Relaxed structures from a DFT study of the aqueous cleavage of the Sc-O bond of ScF2(H2O)-OSc(OH)2(H2O) (a cluster model of Sc2O3) by acid hydrolysis with H3O⁺; 3 further explicit waters, hydrolysis

They can include metastable forms and fragments. Learned potentials proposed many of the starting structures.

The reactants' complex (2 F, 15 H, 9 O and 2 Sc atoms, charge +1, singlet), relaxed in B3LYP-D4 in a continuum of water:
28
pbc="F F F"
O 3.704 -0.124 -1.432
Sc 1.875 -0.022 -0.819
O 1.261 -1.55 0.312
O 1.098 -0.936 -2.693
O 0.117 1.099 -0.948
Sc -1.265 1.402 0.58
O -2.809 1.346 2.19
F -2.294 2.854 -0.152
F 0.068 2.439 1.61
O -0.886 -2.18 -1.249
O -2.456 -0.137 -0.483
O 2.328 1.444 0.741
O -0.576 -0.372 1.763
H 4.347 0.41 -1.915
H 1.835 -2.225 0.702
H 0.309 -1.487 -2.478
H 1.706 -1.506 -3.19
H -3.3 2.145 2.441
H -2.676 0.837 3.005
H -0.275 1.123 -1.835
H -0.155 -2.17 -0.579
H -1.217 -3.09 -1.286
H -3.272 -0.452 -0.064
H -1.952 -0.949 -0.769
H 3.018 1.295 1.406
H 1.555 1.875 1.192
H 0.147 -0.899 1.3
H -0.236 -0.172 2.648

The products' complex (2 F, 15 H, 9 O and 2 Sc atoms, charge +1, singlet), relaxed in B3LYP-D4 in a continuum of water:
28
pbc="F F F"
O 0.763 2.065 -0.562
Sc 0.352 1.988 1.407
O 0.485 0.126 2.139
O 2.522 2.426 1.729
O -0.078 3.502 2.574
Sc -0.954 -1.57 -1.323
O 0.491 -1.603 0.278
F -2.229 -0.642 -0.16
F -2.031 -1.863 -2.886
O -0.122 0.247 -2.067
O 0.661 -2.73 -2.357
O -1.768 1.637 0.982
O -1.626 -3.538 -0.536
H 1.569 2.472 -0.91
H 0.011 -0.172 2.928
H 2.833 2.557 2.64
H 3.183 1.857 1.301
H 0.493 -0.926 1.06
H 1.388 -1.959 0.192
H 0.397 4.342 2.634
H 0.254 1.01 -1.462
H -0.508 0.661 -2.854
H 1.594 -2.585 -2.132
H 0.628 -2.82 -3.323
H -2.288 2.334 0.553
H -1.996 0.782 0.526
H -1.521 -3.722 0.412
H -2.503 -3.876 -0.781
